Relaxed structures: In0.9375Ga0.0625As/In0.3125Al0.4375Ga0.25As on In0.625Al0.375As(001)

Each layer is strained to the substrate's lattice, and an alloy is one quasirandom cell.

Bulk In0.9375Ga0.0625As, strained in its (001) plane (In0.9375Ga0.0625As), relaxed in r2SCAN+rVV10:
{"group": "P-4m2", "cell": {"a": 8.383, "c": 12.407}, "sites": [["As", "4j", 0, 0.2499, 0.3749], ["As", "4j", 0, 0.2512, 0.8727], ["As", "4k", 0.25, 0.5, 0.1251], ["As", "4k", 0.2616, 0.5, 0.6176], ["Ga", "1c", 0.5, 0.5, 0.5], ["In", "1a", 0, 0, 0], ["In", "1b", 0.5, 0.5, 0], ["In", "1d", 0, 0, 0.5], ["In", "2g", 0, 0.5, 0.5], ["In", "2g", 0, 0.5, 0.9996], ["In", "8l", 0.2521, 0.2527, 0.7476]]}

Bulk In0.3125Al0.4375Ga0.25As, strained in its (001) plane (7 Al, 16 As, 4 Ga and 5 In atoms), relaxed in r2SCAN+rVV10:
32
Lattice="8.3835 0 0 0 8.3835 0 0 0 11.3039" pbc="T T T"
Al 0.001 4.22 0.706
Al 4.191 4.223 0.706
Ga 0.002 8.348 0.707
Al 4.191 8.35 0.707
As 2.097 4.296 2.004
As 2.109 8.281 2.037
As 6.272 0 2.095
As 6.286 4.189 2.064
Ga 2.108 6.271 3.449
Al 6.271 6.269 3.447
In 2.115 2.112 3.463
Al 6.27 2.113 3.461
As 0.008 6.284 4.748
As 4.179 6.191 4.833
As 8.284 2.096 4.857
As 4.291 2.195 4.945
In 0.006 4.225 6.363
Al 4.188 4.226 6.358
In 0.009 8.347 6.356
In 4.187 8.351 6.351
As 6.188 4.306 7.795
As 2.1 0.004 7.938
As 2.19 4.19 7.857
As 6.289 8.28 7.883
Ga 2.112 2.109 9.273
In 6.271 2.119 9.263
Ga 2.113 6.275 9.259
Al 6.272 6.274 9.254
As 4.207 6.286 10.63
As 8.372 6.27 10.601
As 0.093 2.106 10.709
As 4.096 2.096 10.741

A superlattice of the two layers (12 Al, 48 As, 7 Ga and 29 In atoms), relaxed in r2SCAN:
96
Lattice="8.3835 0 0 0 8.3835 0 0 0 35.5671" pbc="T T T"
In 4.211 4.214 0.753
In 8.366 4.209 0.757
In 4.211 8.366 0.755
In 8.367 8.366 0.76
As 2.099 0.011 2.308
As 2.098 4.182 2.307
As 6.288 4.206 2.34
As 6.288 8.371 2.341
In 2.097 2.096 3.908
In 6.288 2.097 3.89
In 2.097 6.289 3.869
In 6.289 6.289 3.907
As 0.01 6.289 5.448
As 4.184 6.288 5.447
As 4.209 2.096 5.478
As 8.368 2.096 5.478
In 4.214 4.21 7.031
In 8.363 4.21 7.032
In 4.214 8.366 7.033
In 8.363 8.366 7.034
As 2.097 0.001 8.56
As 2.097 4.19 8.558
As 6.288 4.29 8.648
As 6.288 8.286 8.65
In 2.097 2.097 10.116
In 6.287 2.097 10.115
In 2.097 6.287 10.115
Ga 6.287 6.287 10.113
As 4.291 6.285 11.579
As 8.285 6.286 11.577
As 0.002 2.097 11.67
As 4.19 2.098 11.673
In 4.209 4.215 13.204
In 8.366 4.214 13.199
In 4.208 8.36 13.196
In 8.366 8.36 13.194
As 6.288 0.007 14.777
As 2.092 4.209 14.76
As 6.29 4.184 14.787
As 2.094 8.364 14.75
In 2.091 2.089 16.323
In 2.091 6.292 16.349
In 6.289 6.293 16.324
In 6.288 2.089 16.359
As 0.005 2.087 17.94
As 4.181 2.09 17.929
As 4.208 6.29 17.907
As 8.363 6.291 17.919
Al 4.208 4.203 19.237
Al 4.207 8.368 19.249
Al 8.362 4.202 19.252
Ga 8.362 8.365 19.29
As 2.098 4.274 20.531
As 6.279 4.185 20.634
As 2.116 8.301 20.58
As 6.256 0.003 20.68
In 2.116 2.115 22.033
Al 6.265 2.115 22.04
Ga 2.11 6.267 21.98
Al 6.267 6.266 22.016
As 0.015 6.282 23.305
As 8.284 2.096 23.43
As 4.17 6.188 23.396
As 4.288 2.197 23.524
In 0.008 4.228 24.936
Al 4.185 4.229 24.931
In 0.011 8.342 24.929
In 4.184 8.347 24.925
As 2.192 4.191 26.434
As 6.185 4.309 26.369
As 2.1 0.002 26.521
As 6.288 8.278 26.461
In 6.269 2.122 27.843
Ga 2.117 6.272 27.844
Al 6.269 6.271 27.836
Ga 2.116 2.112 27.857
As 4.208 6.283 29.223
As 8.372 6.26 29.177
As 0.094 2.116 29.289
As 4.096 2.1 29.338
Al 0.006 4.224 30.608
Al 4.19 4.226 30.619
Ga 0.006 8.345 30.569
Al 4.191 8.348 30.606
As 2.094 4.304 31.93
As 2.091 8.275 31.919
As 6.293 4.194 31.974
As 6.296 8.381 31.964
Al 6.295 2.094 33.343
Al 6.295 6.29 33.343
In 2.094 2.095 33.359
Ga 2.089 6.292 33.374
As 4.201 6.295 34.702
As 8.376 6.289 34.714
As 4.301 2.093 34.776
As 8.279 2.095 34.784
